Relaxed structures from a DFT study of Cl on O's site in amorphous Ga-Zn oxide (Ga:Zn = 1:2)

They can include metastable forms and reference structures, such as a clean host or a free molecule. Learned potentials proposed many of the starting structures, and made any amorphous part.

A periodic cell (ClGa24O83Zn48, charge +1), relaxed in r2SCAN:
156
Lattice="12.6149 0 0 0 12.6149 0 0 0 12.6149" pbc="T T T"
Ga 1.319 7.218 0.032
Zn 6.348 1.262 0.275
Zn 4.108 5.75 0.373
O 11.227 0.533 0.573
O 4.55 12.604 0.72
Zn 11.943 2.395 0.78
O 0.909 3.516 0.782
O 1.454 0.062 0.864
Zn 6.713 4.072 0.873
Zn 10.632 6.852 0.939
O 12.401 7.725 0.91
O 8.298 0.698 1.01
O 8.555 4.602 0.976
O 9.139 8.055 1.101
O 3.997 9.611 1.066
O 2.534 6.687 1.296
Ga 8.155 11.47 1.436
Zn 5.138 10.892 1.607
Ga 3.041 0.303 1.711
O 5.076 4.681 1.702
Zn 12.465 12.601 1.879
O 6.363 2.311 2.093
O 3.18 2.128 2.241
Zn 3.257 8.412 2.258
Ga 1.511 2.942 2.428
O 6.637 11.41 2.487
Ga 4.755 3.036 2.641
Ga 0.057 8.315 2.629
O 12.557 1.99 2.664
O 9.2 10.61 2.675
Zn 8.814 5.119 2.808
Ga 9.415 8.712 2.771
O 1.591 9.208 2.903
O 10.313 6.323 2.971
Zn 7.984 1.856 3.069
Zn 2.145 6.065 3.135
O 2.761 11.944 3.229
O 11.174 9.037 3.339
Zn 5.188 5.718 3.391
O 1.664 4.305 3.637
O 3.808 7.049 3.582
O 12.337 11.931 3.658
O 7.126 5.781 3.774
O 0.458 6.885 3.824
Zn 10.723 10.943 3.782
Zn 1.316 10.801 3.886
O 8.888 3.499 4.025
O 8.731 0.5 4.142
O 4.598 3.983 4.187
Zn 7.412 11.715 4.177
Zn 12.252 1.112 4.378
Ga 11.42 6.193 4.426
O 8.523 8.422 4.409
Cl 5.502 0.683 4.71
Zn 3.792 11.805 4.758
Ga 7.226 7.244 4.887
O 11.604 4.379 4.95
O 1.074 2.082 5.231
Ga 0.794 3.908 5.204
Zn 3.765 8.036 5.236
Ga 10.18 3.233 5.362
Zn 7.66 4.448 5.417
O 3.843 10.007 5.458
Zn 0.694 7.989 5.59
O 5.71 7.91 5.662
O 10.966 1.589 5.765
O 0.767 9.976 5.751
O 10.366 10.97 5.754
Zn 9.488 0.2 5.873
Zn 8.884 9.649 5.933
O 7.335 10.856 5.866
Ga 4.776 3.68 5.974
O 11.491 7.215 5.964
Zn 5.703 9.835 6.045
O 6.499 3.174 6.195
O 7.526 6.191 6.448
O 2.345 7.378 6.363
O 2.885 12.429 6.459
Ga 2.11 1.493 6.605
O 3.696 2.416 6.679
O 4.431 5.349 6.692
Ga 11.906 10.571 6.748
O 9.196 3.73 6.845
O 1.334 4.618 6.768
Zn 2.404 10.507 6.852
Zn 4.652 0.778 6.963
Ga 2.706 5.782 7.16
Zn 7.733 2.345 7.369
Zn 5.731 6.596 7.39
Zn 8.947 6.884 7.409
O 8.489 0.502 7.514
Zn 11.97 1.386 7.519
O 0.008 12.073 7.585
O 8.715 8.784 7.683
Zn 7.119 11.587 7.809
Zn 11.644 7.333 7.863
O 5.808 10.014 7.953
O 1.174 1.936 8.108
O 11.412 9.368 8.072
O 5.656 0.122 8.31
O 2.696 9.601 8.489
Zn 10.068 4.134 8.601
O 10.154 6.231 8.631
Zn 1.088 3.914 8.681
O 10.599 2.003 8.765
O 5.278 7.658 8.946
Ga 4.445 9.359 8.946
O 2.63 5.391 8.99
Zn 7.11 8.868 9.009
Ga 9.7 9.859 9.009
O 10.401 11.609 9.048
Ga 9.463 0.612 9.119
O 7.188 2.331 9.209
O 11.875 4.23 9.366
O 7.983 10.647 9.39
Ga 12.193 11.83 9.397
O 0.11 7.278 9.461
Ga 5.696 1.335 9.673
O 4.149 2.297 9.653
O 5.907 5.007 9.695
Zn 2.383 1.494 9.798
Zn 4.127 4.233 9.943
Zn 1.978 6.894 9.975
Zn 12.076 8.927 10.199
Zn 11.875 2.491 10.329
Ga 7.109 3.779 10.316
O 8.808 4.504 10.336
Zn 9.373 6.836 10.326
Zn 2.25 10.285 10.283
O 12.365 0.64 10.497
O 1.291 2.957 10.546
Zn 11.963 5.758 10.495
O 10.146 8.833 10.536
O 0.345 10.577 10.517
Zn 5.999 6.707 10.606
O 7.688 7.748 10.573
O 2.608 12.336 10.592
O 4.319 10.077 10.681
O 8.905 0.554 10.852
Zn 7.58 11.681 10.962
O 6.019 0.246 11.152
O 2.188 8.262 11.358
Zn 4.308 11.949 11.438
O 0.99 5.75 11.57
Zn 0.982 12.5 11.706
O 3.537 4.386 11.793
O 10.511 5.951 11.833
O 6.696 3 11.925
Ga 1.776 4.078 11.888
Ga 9.512 4.381 12.047
Zn 4.153 8.675 12.018
Zn 8.589 8.859 12.015
O 10.507 2.808 12.087
O 5.155 7.108 12.223
Ga 9.681 1.057 12.403
O 7.885 10.579 12.494

A periodic cell (ClGa24O83Zn48, charge +1), relaxed in HSE06:
156
Lattice="12.6149 0 0 0 12.6149 0 0 0 12.6149" pbc="T T T"
Ga 1.315 7.207 0.036
Zn 6.356 1.266 0.266
Zn 4.102 5.743 0.366
O 11.206 0.54 0.581
O 4.547 12.592 0.726
Zn 11.915 2.405 0.797
O 0.9 3.505 0.775
O 1.456 0.055 0.862
Zn 6.713 4.065 0.877
Zn 10.629 6.848 0.95
O 12.399 7.721 0.909
O 8.286 0.691 0.994
O 8.551 4.606 0.978
O 9.132 8.047 1.113
O 4.037 9.581 1.087
O 2.525 6.68 1.296
Ga 8.16 11.475 1.444
Zn 5.149 10.899 1.602
Ga 3.037 0.302 1.708
O 5.07 4.676 1.699
Zn 12.46 12.607 1.864
O 6.358 2.316 2.102
O 3.175 2.127 2.234
Zn 3.244 8.405 2.259
Ga 1.508 2.94 2.414
O 6.66 11.353 2.504
Ga 4.747 3.04 2.636
Ga 0.049 8.303 2.625
O 9.257 10.625 2.629
O 12.558 1.991 2.662
Zn 8.816 5.128 2.809
Ga 9.409 8.742 2.759
O 1.574 9.205 2.886
O 10.34 6.29 2.972
Zn 7.975 1.889 3.099
Zn 2.145 6.059 3.136
O 2.766 11.937 3.22
O 11.168 9.014 3.343
Zn 5.191 5.714 3.382
O 1.658 4.295 3.626
O 3.807 7.043 3.582
O 12.34 11.933 3.644
O 7.127 5.796 3.769
O 0.462 6.886 3.825
Zn 10.745 10.919 3.791
Zn 1.31 10.797 3.866
O 8.898 3.514 4.04
O 8.704 0.515 4.156
O 4.599 3.979 4.182
Zn 7.375 11.753 4.196
Zn 12.259 1.11 4.372
Ga 11.434 6.188 4.43
O 8.514 8.443 4.392
Cl 5.479 0.692 4.688
Zn 3.779 11.802 4.758
Ga 7.233 7.253 4.873
O 11.615 4.377 4.96
O 1.075 2.077 5.235
Ga 0.801 3.899 5.196
Zn 3.771 8.031 5.232
Ga 10.19 3.239 5.371
Zn 7.673 4.456 5.432
O 3.849 10.006 5.455
Zn 0.7 7.983 5.593
O 5.719 7.91 5.655
O 10.968 1.593 5.755
O 0.761 9.973 5.754
O 10.373 10.97 5.754
Zn 9.494 0.204 5.869
Zn 8.874 9.665 5.928
O 7.325 10.864 5.87
Ga 4.784 3.678 5.966
O 11.51 7.192 5.976
Zn 5.703 9.827 6.066
O 6.505 3.175 6.184
O 7.542 6.207 6.431
O 2.354 7.367 6.361
O 2.884 12.434 6.458
Ga 2.119 1.502 6.601
O 3.703 2.415 6.666
O 4.434 5.34 6.695
O 1.352 4.606 6.753
Zn 2.409 10.499 6.842
Ga 11.906 10.568 6.754
Zn 4.646 0.77 6.95
O 9.205 3.731 6.85
Ga 2.711 5.773 7.157
Zn 7.731 2.35 7.377
Zn 5.732 6.603 7.364
Zn 8.951 6.904 7.405
O 8.505 0.512 7.516
Zn 11.975 1.379 7.512
O 0 12.066 7.592
O 8.718 8.799 7.682
Zn 7.125 11.597 7.81
Zn 11.632 7.339 7.881
O 5.801 10.034 7.966
O 1.18 1.934 8.099
O 11.407 9.371 8.074
O 5.677 0.151 8.29
O 2.713 9.6 8.482
Zn 10.064 4.144 8.614
O 10.137 6.24 8.64
Zn 1.085 3.913 8.673
O 10.613 1.992 8.765
O 5.31 7.671 8.927
O 2.622 5.394 8.984
Zn 7.116 8.886 9.014
Ga 4.453 9.356 8.952
Ga 9.701 9.863 9.015
Ga 9.475 0.608 9.117
O 10.407 11.606 9.057
O 7.177 2.345 9.21
O 11.874 4.231 9.362
O 7.991 10.659 9.389
Ga 12.193 11.83 9.402
O 0.093 7.282 9.482
Ga 5.697 1.338 9.668
O 4.149 2.29 9.652
O 5.901 5.002 9.72
Zn 2.381 1.493 9.802
Zn 4.125 4.225 9.957
Zn 1.956 6.883 9.982
Zn 12.068 8.934 10.221
Zn 11.882 2.482 10.318
Ga 7.105 3.779 10.324
O 8.802 4.497 10.347
Zn 9.377 6.856 10.338
Zn 2.258 10.29 10.264
O 12.374 0.632 10.503
O 1.286 2.957 10.54
Zn 11.956 5.749 10.503
O 10.142 8.847 10.542
O 0.353 10.579 10.515
Zn 6.008 6.718 10.596
O 7.692 7.761 10.58
O 2.612 12.332 10.594
O 4.315 10.066 10.682
O 8.912 0.559 10.844
Zn 7.59 11.688 10.968
O 6.013 0.247 11.142
O 2.179 8.248 11.367
Zn 4.312 11.944 11.436
O 0.979 5.741 11.579
Zn 0.986 12.464 11.704
O 3.515 4.377 11.798
O 10.5 5.95 11.837
O 6.69 3.001 11.927
Ga 1.761 4.07 11.885
Zn 4.136 8.669 12.029
Zn 8.57 8.866 12.035
O 10.49 2.813 12.101
Ga 9.504 4.384 12.052
O 5.136 7.096 12.201
Ga 9.673 1.06 12.4
O 7.875 10.588 12.502

A periodic cell (Ga24O84Zn48), relaxed in r2SCAN:
156
Lattice="12.6149 0 0 0 12.6149 0 0 0 12.6149" pbc="T T T"
Zn 6.249 1.24 0.221
Ga 1.239 7.215 0.168
Zn 4.074 5.794 0.265
O 11.235 0.534 0.63
O 4.587 12.558 0.644
Zn 11.975 2.377 0.855
O 0.98 3.425 0.904
Zn 6.609 4.049 0.907
O 1.446 12.565 0.889
O 8.592 4.427 1.029
Zn 10.55 6.804 1.006
O 8.304 0.751 1.052
O 12.328 7.614 1.083
O 9.116 8.084 1.124
O 4.406 9.243 1.165
O 5.55 5.501 1.374
O 2.51 6.637 1.362
Ga 8.136 11.512 1.52
Ga 3.058 0.214 1.652
Zn 5.009 10.873 1.769
Zn 12.455 12.566 1.936
O 6.302 2.325 2.115
Zn 3.317 8.294 2.329
O 3.194 1.895 2.492
O 6.613 11.407 2.542
Ga 1.585 2.852 2.553
O 9.394 10.703 2.573
O 12.61 1.907 2.749
Zn 8.76 5.119 2.799
Ga 0.047 8.264 2.76
Ga 9.413 8.821 2.756
Zn 8.087 1.933 2.906
O 1.626 9.117 2.891
O 10.289 6.278 3.023
O 3.175 11.573 3.002
Zn 5.208 5.621 3.21
Zn 2.129 6.014 3.214
Ga 4.893 2.243 3.29
O 11.16 8.992 3.446
O 1.69 4.248 3.729
O 3.798 6.925 3.694
O 12.531 11.851 3.709
O 7.137 5.739 3.839
Zn 10.849 10.915 3.822
Zn 1.548 10.721 3.904
O 8.913 3.499 4.022
O 0.427 6.854 4.005
O 4.695 3.896 4.075
O 8.536 0.636 4.214
Zn 6.95 12.184 4.247
O 8.462 8.536 4.357
O 5.254 0.775 4.469
Zn 12.367 1.021 4.479
Ga 11.353 6.153 4.499
Zn 3.881 11.973 4.739
Ga 7.239 7.275 4.835
O 11.613 4.355 5.017
Ga 10.189 3.181 5.344
Ga 0.802 3.909 5.306
Zn 3.765 8.034 5.267
O 1.047 2.096 5.399
Zn 7.686 4.466 5.435
O 3.788 10.033 5.388
O 5.748 7.998 5.631
Zn 0.65 7.951 5.713
O 10.347 11.003 5.747
Zn 9.431 0.207 5.839
O 10.961 1.539 5.75
O 0.714 9.906 5.765
O 7.19 11.064 5.824
Ga 4.749 3.874 5.913
Zn 8.713 9.834 5.854
Zn 5.629 9.932 6.041
O 11.248 7.129 6.089
O 6.451 3.131 6.176
O 2.674 12.387 6.191
Zn 5.351 1.275 6.36
O 7.653 6.272 6.417
O 3.78 2.46 6.495
O 2.341 7.413 6.452
Ga 2.261 1.474 6.657
O 4.451 5.474 6.705
O 9.21 3.745 6.831
O 1.352 4.679 6.84
Zn 2.392 10.552 6.812
Ga 11.881 10.561 6.759
Zn 9.282 7.068 7.08
Ga 2.718 5.842 7.289
Zn 5.857 6.716 7.269
Zn 7.827 2.43 7.421
O 8.496 0.544 7.533
Zn 12.051 1.406 7.496
O 8.695 8.877 7.601
O 12.611 12.065 7.591
Zn 7.06 11.672 7.832
O 5.61 0.343 7.931
Zn 11.725 7.303 8.01
O 5.749 10.146 7.956
O 1.267 1.939 8.139
O 11.417 9.346 8.086
O 2.682 9.661 8.467
Zn 10.08 4.243 8.602
O 10.09 6.295 8.629
O 10.646 2.019 8.736
Zn 1.115 3.931 8.752
O 5.376 7.743 8.816
Ga 4.427 9.393 8.93
Zn 7.115 8.9 8.957
Ga 9.695 9.855 8.984
O 10.377 11.608 9.034
Ga 9.499 0.638 9.116
O 2.652 5.365 9.085
O 7.125 2.376 9.189
O 11.878 4.279 9.392
O 7.962 10.662 9.388
Ga 12.159 11.847 9.393
Ga 5.605 1.341 9.463
O 4.084 2.31 9.641
O 0.223 7.266 9.559
Zn 2.336 1.493 9.844
O 5.886 4.984 9.868
Zn 4.116 4.212 10.087
Zn 2.176 10.326 10.241
Zn 11.846 2.518 10.349
Zn 9.273 6.823 10.31
Zn 2.233 6.873 10.277
Zn 12.103 8.889 10.305
Ga 7.101 3.742 10.396
O 8.807 4.473 10.373
O 12.328 0.65 10.509
Zn 5.878 6.79 10.531
O 10.116 8.828 10.528
O 0.278 10.611 10.536
O 1.246 2.962 10.621
Zn 12.019 5.774 10.577
O 2.558 12.336 10.627
O 7.59 7.766 10.652
O 4.244 10.063 10.679
O 5.977 0.241 10.946
O 8.932 0.594 10.857
Zn 7.591 11.721 10.966
O 4.124 6.978 11.318
Zn 4.312 11.946 11.356
O 1.859 8.456 11.554
O 1.042 5.721 11.684
Zn 0.903 12.454 11.731
O 10.492 5.957 11.857
O 6.738 2.928 11.992
Ga 1.791 4.021 11.994
O 3.571 4.167 11.977
Zn 8.597 8.921 12.026
O 10.569 2.803 12.111
Ga 9.527 4.361 12.083
Zn 3.873 8.735 12.058
Ga 9.694 1.069 12.43
O 7.935 10.664 12.523

A periodic cell (Ga24O84Zn48), relaxed in HSE06:
156
Lattice="12.6149 0 0 0 12.6149 0 0 0 12.6149" pbc="T T T"
Zn 6.263 1.249 0.218
Ga 1.215 7.167 0.189
Zn 4.068 5.801 0.256
O 11.216 0.543 0.645
O 4.585 12.548 0.647
Zn 11.958 2.385 0.869
O 0.988 3.398 0.893
Zn 6.614 4.052 0.914
O 1.459 12.57 0.873
O 8.3 0.744 1.043
O 8.595 4.44 1.036
Zn 10.529 6.793 1.023
O 12.311 7.581 1.098
O 9.101 8.078 1.143
O 4.369 9.246 1.143
O 5.54 5.497 1.368
O 2.497 6.616 1.372
Ga 8.135 11.513 1.521
Ga 3.062 0.211 1.65
Zn 5.024 10.855 1.738
Zn 12.47 12.572 1.913
O 6.304 2.325 2.124
Zn 3.298 8.288 2.315
O 3.2 1.891 2.487
Ga 1.592 2.847 2.542
O 6.615 11.381 2.54
O 9.39 10.699 2.568
O 0.004 1.909 2.743
Zn 8.761 5.112 2.815
Ga 0.029 8.247 2.76
Ga 9.397 8.827 2.763
Zn 8.084 1.931 2.919
O 1.601 9.105 2.88
O 10.294 6.257 3.044
O 3.145 11.581 3.001
Zn 5.21 5.621 3.203
Zn 2.129 6.011 3.228
Ga 4.894 2.239 3.292
O 11.147 8.983 3.437
O 1.686 4.238 3.721
O 3.798 6.931 3.686
O 12.511 11.855 3.685
O 7.134 5.742 3.849
Zn 10.845 10.901 3.822
Zn 1.52 10.723 3.861
O 8.916 3.497 4.04
O 0.422 6.852 4.008
O 4.7 3.89 4.076
O 8.526 0.624 4.212
Zn 6.949 12.165 4.243
O 8.455 8.533 4.364
O 5.254 0.771 4.467
Zn 12.356 1.025 4.463
Ga 11.358 6.15 4.514
Zn 3.874 11.972 4.723
Ga 7.242 7.27 4.845
O 11.617 4.353 5.026
Ga 0.804 3.899 5.297
Zn 3.775 8.03 5.264
O 1.038 2.089 5.394
Ga 10.193 3.187 5.357
Zn 7.687 4.462 5.444
O 3.819 10.033 5.372
O 5.754 7.982 5.645
O 10.957 1.542 5.739
Zn 0.649 7.952 5.712
O 10.352 11.004 5.745
Zn 9.429 0.208 5.835
O 0.708 9.909 5.758
O 7.196 11.054 5.826
Ga 4.749 3.871 5.91
Zn 8.722 9.829 5.867
O 11.263 7.12 6.102
Zn 5.643 9.913 6.062
O 6.447 3.134 6.183
O 2.692 12.395 6.191
Zn 5.334 1.278 6.361
O 7.661 6.269 6.419
O 2.343 7.403 6.441
O 3.771 2.462 6.477
Ga 2.258 1.475 6.642
O 4.447 5.461 6.712
O 9.215 3.744 6.84
O 1.363 4.669 6.822
Zn 2.406 10.544 6.763
Ga 11.882 10.566 6.759
Zn 9.282 7.064 7.091
Ga 2.714 5.838 7.282
Zn 5.855 6.7 7.275
Zn 7.825 2.432 7.428
O 8.508 0.551 7.537
Zn 12.052 1.4 7.487
O 8.712 8.875 7.617
O 12.604 12.064 7.597
Zn 7.069 11.675 7.83
O 5.634 0.358 7.932
Zn 11.702 7.337 8.043
O 5.763 10.149 7.972
O 1.272 1.941 8.122
O 11.419 9.359 8.082
O 2.717 9.665 8.421
Zn 10.072 4.256 8.617
O 10.081 6.305 8.647
O 10.658 2.004 8.733
Zn 1.106 3.936 8.739
O 5.4 7.752 8.816
Ga 4.443 9.385 8.928
Zn 7.136 8.909 8.968
Ga 9.717 9.85 9.001
O 10.382 11.606 9.042
Ga 9.509 0.633 9.115
O 2.64 5.372 9.076
O 7.126 2.394 9.194
O 11.874 4.273 9.389
O 7.983 10.667 9.389
Ga 12.153 11.851 9.395
Ga 5.621 1.349 9.464
O 4.111 2.329 9.625
O 0.208 7.264 9.582
Zn 2.362 1.529 9.815
O 5.892 5.001 9.889
Zn 4.121 4.228 10.085
Zn 2.208 10.442 10.119
Zn 11.85 2.509 10.339
Zn 9.285 6.844 10.333
Zn 2.204 6.861 10.293
Ga 7.099 3.752 10.401
O 8.806 4.465 10.384
Zn 12.155 8.888 10.389
O 12.323 0.642 10.52
Zn 5.871 6.81 10.543
O 10.148 8.84 10.549
O 0.324 10.626 10.511
O 1.246 2.958 10.609
Zn 12.009 5.762 10.582
O 2.583 12.381 10.608
O 7.599 7.778 10.668
O 4.208 10.073 10.662
O 5.985 0.246 10.943
O 8.944 0.596 10.854
Zn 7.608 11.725 10.966
O 4.108 6.998 11.318
Zn 4.325 11.952 11.357
O 1.793 8.417 11.585
O 1.021 5.689 11.697
Zn 0.93 12.457 11.712
O 10.48 5.952 11.865
O 6.734 2.94 11.993
Ga 1.789 4.003 11.987
O 3.56 4.175 11.967
Zn 3.782 8.755 12.041
Zn 8.586 8.924 12.048
O 10.559 2.806 12.124
Ga 9.52 4.359 12.088
Ga 9.693 1.071 12.429
O 7.929 10.669 12.528

A periodic cell (Ga24O84Zn48), relaxed in r2SCAN:
156
Lattice="12.6149 0 0 0 12.6149 0 0 0 12.6149" pbc="T T T"
Ga 1.3 7.222 0.079
Zn 6.013 1.32 0.187
Zn 4.189 5.806 0.376
O 11.458 0.515 0.462
O 4.585 12.578 0.655
Zn 12.109 2.4 0.804
O 1.129 3.422 0.845
O 1.498 12.518 0.895
Zn 6.639 3.966 0.994
O 8.553 4.432 1.026
Zn 10.604 6.866 0.975
O 12.376 7.727 0.954
O 9.113 8.083 1.121
O 4.066 9.588 1.11
O 8.598 0.753 1.195
O 2.537 6.705 1.315
O 5.144 4.819 1.645
Ga 8.215 11.555 1.557
Ga 3.077 0.162 1.714
Zn 5.189 10.869 1.691
Zn 12.506 12.572 1.931
O 6.367 2.174 2.124
Zn 3.302 8.381 2.288
O 3.267 1.889 2.468
Ga 1.686 2.861 2.519
O 9.391 10.652 2.612
O 6.674 11.46 2.56
O 0.062 1.941 2.697
Ga 0.073 8.277 2.681
Zn 8.792 5.114 2.804
Ga 9.417 8.772 2.779
Zn 8.183 1.874 2.896
O 10.313 6.284 2.975
O 1.618 9.141 2.957
Zn 2.176 6.034 3.137
O 3.042 11.658 3.144
Ga 4.944 2.249 3.286
Zn 5.169 5.563 3.344
O 11.18 8.96 3.419
O 3.842 6.99 3.623
O 1.757 4.269 3.685
O 12.465 11.89 3.706
O 7.136 5.731 3.83
O 0.464 6.822 3.848
Zn 10.847 10.881 3.836
Zn 1.484 10.761 3.945
O 8.923 3.496 4.019
O 4.728 3.818 4.207
O 8.551 0.636 4.289
Zn 6.954 12.208 4.298
Zn 12.38 1.072 4.442
Ga 11.415 6.159 4.438
O 8.464 8.481 4.386
O 5.267 0.765 4.5
Zn 3.887 11.981 4.798
Ga 7.215 7.241 4.868
O 11.633 4.347 4.956
Ga 0.83 3.905 5.232
Zn 3.777 8.086 5.201
O 1.129 2.098 5.315
Ga 10.205 3.197 5.345
Zn 7.65 4.397 5.411
O 3.825 10.05 5.439
Zn 0.675 7.961 5.607
O 5.74 7.981 5.673
O 10.994 1.559 5.753
O 0.719 9.93 5.761
O 10.337 10.972 5.761
Zn 9.475 0.192 5.877
Zn 8.716 9.795 5.862
O 7.202 11.044 5.853
Ga 4.762 3.804 6.025
O 11.489 7.155 5.997
Zn 5.651 9.918 6.073
O 6.471 3.076 6.243
O 2.685 12.378 6.265
Zn 5.346 1.22 6.386
O 7.517 6.187 6.448
O 2.36 7.434 6.363
Ga 2.246 1.468 6.655
O 3.796 2.416 6.651
O 4.427 5.443 6.706
O 9.214 3.739 6.828
O 1.35 4.663 6.783
Zn 2.389 10.538 6.826
Ga 11.879 10.546 6.757
Ga 2.687 5.859 7.187
Zn 5.75 6.716 7.342
Zn 7.86 2.392 7.443
Zn 8.886 6.996 7.421
Zn 12.016 1.398 7.516
O 8.524 0.514 7.567
O 8.64 8.893 7.649
O 12.58 12.059 7.587
Zn 7.062 11.656 7.848
Zn 11.593 7.311 7.894
O 5.588 0.28 7.957
O 5.767 10.068 8
O 1.22 1.956 8.106
O 11.361 9.36 8.093
O 2.64 9.619 8.474
Zn 10.041 4.177 8.627
Zn 1.091 3.935 8.684
O 10.046 6.268 8.664
O 10.618 2.021 8.766
O 5.25 7.675 8.929
Ga 4.385 9.354 8.93
O 2.615 5.441 9.003
Ga 9.655 9.9 9.014
Zn 7.068 8.95 9.057
O 10.396 11.62 9.131
Ga 9.49 0.63 9.172
O 7.113 2.319 9.199
O 11.862 4.28 9.342
O 7.95 10.729 9.431
Ga 12.197 11.838 9.396
Ga 5.566 1.321 9.458
O 0.054 7.273 9.501
O 4.068 2.322 9.668
O 5.939 4.983 9.733
Zn 2.3 1.496 9.826
Zn 4.135 4.256 9.926
Zn 1.933 6.894 10.027
Zn 12.034 8.941 10.207
Zn 11.87 2.536 10.336
Zn 2.201 10.322 10.264
O 12.438 0.688 10.425
Ga 7.079 3.705 10.383
O 8.808 4.37 10.384
Zn 9.358 6.92 10.382
Zn 11.926 5.748 10.548
O 0.302 10.586 10.545
O 1.261 3.018 10.57
Zn 5.995 6.708 10.576
O 7.659 7.818 10.596
O 10.101 8.882 10.555
O 2.546 12.346 10.62
O 4.248 10.082 10.656
O 8.948 0.629 10.925
O 5.937 0.251 10.961
Zn 7.578 11.787 11.022
O 2.123 8.273 11.386
Zn 4.275 11.939 11.377
O 0.925 5.739 11.649
O 3.542 4.511 11.736
Zn 0.89 12.496 11.761
Ga 1.82 4.107 11.914
O 10.441 5.961 11.86
O 6.639 2.946 11.986
Zn 4.085 8.722 12.025
O 10.633 2.833 12.147
Ga 9.511 4.339 12.093
O 5.122 7.193 12.135
Zn 8.534 8.953 12.064
Ga 9.826 1.06 12.454
O 7.892 10.703 12.572

A periodic cell (ClGa24O83Zn48, charge -1), relaxed in r2SCAN:
156
Lattice="12.6149 0 0 0 12.6149 0 0 0 12.6149" pbc="T T T"
Ga 1.311 7.255 0.054
Zn 6.319 1.227 0.267
Zn 4.105 5.785 0.408
O 11.248 0.535 0.602
Zn 11.931 2.398 0.822
O 0.88 3.558 0.831
O 4.619 12.59 0.818
O 1.498 0.019 0.889
Zn 6.689 4.043 0.903
O 12.382 7.755 0.916
O 8.271 0.717 1.032
O 8.532 4.596 0.97
Zn 10.62 6.852 0.965
O 9.1 8.04 1.089
O 4.13 9.709 1.131
O 2.528 6.745 1.319
Ga 7.892 11.392 1.254
Zn 5.606 10.781 1.642
O 5.05 4.686 1.729
Ga 3.081 0.26 1.772
Zn 12.511 12.584 1.896
O 6.351 2.337 2.104
O 3.172 2.139 2.234
Zn 3.29 8.51 2.276
Ga 1.52 2.954 2.455
Ga 0.026 8.415 2.621
O 12.581 1.979 2.693
Ga 4.745 3.026 2.691
Ga 9.32 8.754 2.742
O 8.91 10.613 2.724
Zn 8.808 5.077 2.807
O 10.328 6.26 2.948
O 1.571 9.305 2.867
Zn 7.973 1.746 3.004
Zn 2.112 6.109 3.147
O 11.091 9.146 3.213
Zn 5.149 5.731 3.409
O 2.682 12.075 3.37
O 3.779 7.078 3.59
O 5.816 10.453 3.636
O 1.629 4.333 3.667
Zn 10.55 11.046 3.703
O 12.252 11.918 3.66
O 7.109 5.765 3.754
O 0.423 6.962 3.808
O 8.876 3.456 4.018
Zn 1.307 10.853 3.99
Zn 7.399 11.488 4.015
O 8.649 0.366 4.088
Zn 4.177 11.283 4.149
O 4.561 4.003 4.22
Zn 12.237 1.089 4.4
Ga 11.417 6.192 4.414
O 8.567 8.352 4.429
Cl 5.418 0.757 4.572
Ga 7.216 7.226 4.873
O 11.584 4.38 4.969
Ga 0.772 3.904 5.241
O 0.996 2.081 5.331
Zn 3.754 8.027 5.27
Ga 10.155 3.216 5.368
Zn 7.637 4.425 5.378
O 3.744 9.947 5.505
Zn 0.69 7.992 5.612
O 10.886 1.548 5.74
O 5.711 7.88 5.675
O 10.354 10.957 5.72
Zn 5.76 9.872 5.834
O 0.738 9.964 5.758
Zn 9.348 0.134 5.85
Zn 8.9 9.614 5.944
O 7.461 10.909 5.913
Ga 4.752 3.637 6.004
O 11.476 7.207 5.958
O 6.49 3.18 6.189
O 7.523 6.157 6.427
O 2.32 7.32 6.365
O 2.792 12.423 6.573
Zn 4.585 0.57 6.721
Ga 2.099 1.479 6.672
O 3.698 2.372 6.716
O 4.421 5.314 6.743
Ga 11.88 10.585 6.718
O 1.306 4.607 6.811
Zn 2.433 10.554 6.842
O 9.189 3.722 6.858
Ga 2.696 5.75 7.197
Zn 7.687 2.335 7.376
Zn 5.716 6.616 7.355
Zn 8.942 6.828 7.395
O 8.493 0.531 7.541
Zn 11.95 1.399 7.472
O 12.548 12.092 7.583
O 8.727 8.729 7.689
O 5.776 9.994 7.822
Zn 7.084 11.578 7.774
Zn 11.617 7.337 7.862
O 11.399 9.38 8.052
O 5.644 0.175 8.17
O 1.137 1.948 8.165
O 2.689 9.582 8.485
Zn 10.071 4.103 8.613
O 10.152 6.199 8.629
Zn 1.069 3.904 8.731
O 10.631 2.009 8.775
O 5.311 7.669 8.936
Zn 7.091 8.86 8.944
Ga 4.456 9.376 8.892
O 2.617 5.384 9.033
Ga 9.688 9.845 9.005
Ga 9.476 0.631 9.12
O 10.378 11.601 9.131
O 7.104 2.346 9.2
O 7.957 10.627 9.348
O 11.863 4.233 9.419
O 0.124 7.267 9.436
Ga 12.18 11.841 9.401
Ga 5.628 1.291 9.601
O 4.112 2.29 9.729
Zn 2.356 1.479 9.836
O 5.89 5.014 9.778
Zn 4.122 4.222 10
Zn 1.988 6.911 10.002
Zn 12.114 8.936 10.151
Zn 9.34 6.794 10.317
Zn 2.288 10.32 10.258
Zn 11.866 2.481 10.374
Ga 7.076 3.748 10.353
O 8.787 4.475 10.354
O 12.389 0.63 10.522
Zn 11.951 5.785 10.511
O 10.193 8.769 10.476
O 0.368 10.581 10.489
O 1.273 2.954 10.611
Zn 6.005 6.745 10.626
O 7.702 7.775 10.576
O 4.351 10.07 10.654
O 2.645 12.327 10.657
O 8.881 0.683 10.835
Zn 7.636 11.715 10.919
O 6.015 0.199 11.09
O 2.183 8.289 11.378
O 0.971 5.78 11.599
Zn 4.337 11.897 11.56
Zn 0.996 12.481 11.735
O 3.506 4.421 11.837
O 10.492 5.946 11.848
Ga 1.75 4.103 11.93
O 6.645 2.977 11.953
Zn 8.73 8.894 11.962
O 10.517 2.796 12.116
Ga 9.512 4.359 12.059
Zn 4.154 8.752 12.083
O 5.117 7.144 12.221
O 8.58 10.759 12.293
Ga 9.675 0.992 12.436
